Relaxed structures: In0.9375Al0.0625As0.875Sb0.125/In0.6875Al0.125Ga0.1875As0.6875Sb0.3125 on GaSb(001)

Each layer is strained to the substrate's lattice, and an alloy is one quasirandom cell.

A superlattice of the two layers (Al3As37Ga5In40Sb11), relaxed in r2SCAN:
96
Lattice="8.6394 0 0 0 8.6394 0 0 0 36.5437" pbc="T T T"
In 4.321 4.395 0.808
In 4.333 8.572 0.815
In 8.61 0.018 0.868
In 8.62 4.31 0.963
As 2.167 0.002 2.332
As 2.201 4.328 2.397
As 6.421 4.346 2.421
As 6.457 8.614 2.353
In 2.195 2.138 3.881
In 6.437 2.122 3.853
In 2.18 6.511 3.9
In 6.448 6.52 3.919
As 8.621 2.144 5.328
As 4.332 2.037 5.426
As 8.63 6.501 5.374
As 4.318 6.6 5.473
In 4.39 4.295 6.804
In 8.546 4.311 6.822
Al 4.324 0.024 6.875
In 8.638 0.014 6.896
As 2.28 0.04 8.291
As 6.363 0.026 8.294
Sb 2.16 4.301 8.419
As 6.457 4.293 8.404
In 6.379 6.512 9.826
In 6.457 2.122 9.923
In 2.284 6.618 9.911
In 2.182 2.039 10.01
As 4.34 2.132 11.503
As 8.622 2.092 11.467
As 4.353 6.501 11.501
Sb 8.63 6.532 11.454
In 4.338 0 13.04
In 0.014 4.227 13.001
In 4.32 4.312 12.992
In 8.632 0.077 13.149
As 2.165 4.303 14.526
As 6.488 4.29 14.504
As 2.2 0.005 14.599
As 6.45 0.02 14.595
In 6.481 6.453 16.014
In 2.191 2.182 16.089
In 6.468 2.179 16.081
In 2.177 6.446 16.081
As 8.613 6.491 17.545
As 0.002 2.139 17.571
As 4.338 2.246 17.613
As 4.366 6.38 17.584
Ga 4.407 4.313 18.959
In 8.551 4.326 19.034
In 4.348 8.632 19.023
In 8.617 8.622 19.111
As 6.341 4.246 20.491
Sb 2.291 4.364 20.494
As 2.206 8.575 20.543
As 6.436 0.07 20.622
Ga 6.392 2.199 21.921
In 2.227 2.068 22.034
In 6.353 6.432 22.026
In 2.339 6.551 22.22
Sb 8.51 2.188 23.47
Sb 8.602 6.475 23.637
Sb 4.442 2.16 23.695
As 4.422 6.469 23.846
In 8.464 0.066 25.243
Ga 4.372 4.365 25.223
Al 4.474 8.569 25.172
In 8.616 4.276 25.294
As 2.286 4.329 26.611
Sb 2.26 8.635 26.624
As 6.37 4.233 26.718
As 6.328 0.099 26.769
Al 6.408 2.182 28.135
In 6.426 6.471 28.146
In 2.232 2.262 28.222
In 2.224 6.381 28.261
As 8.506 2.167 29.483
As 8.596 6.48 29.614
As 4.461 2.256 29.662
As 4.382 6.382 29.79
In 4.363 0.042 31.146
In 8.582 0.035 31.089
Ga 4.467 4.275 31.095
In 8.476 4.29 31.055
Sb 2.242 4.305 32.477
As 2.145 8.636 32.56
As 6.481 0.088 32.711
As 6.375 4.245 32.653
In 2.145 2.086 34.119
Ga 6.449 2.179 34.056
In 2.254 6.535 34.141
In 6.39 6.472 34.144
Sb 4.406 2.154 35.698
Sb 8.514 2.195 35.695
Sb 0.006 6.455 35.761
As 4.318 6.495 35.762
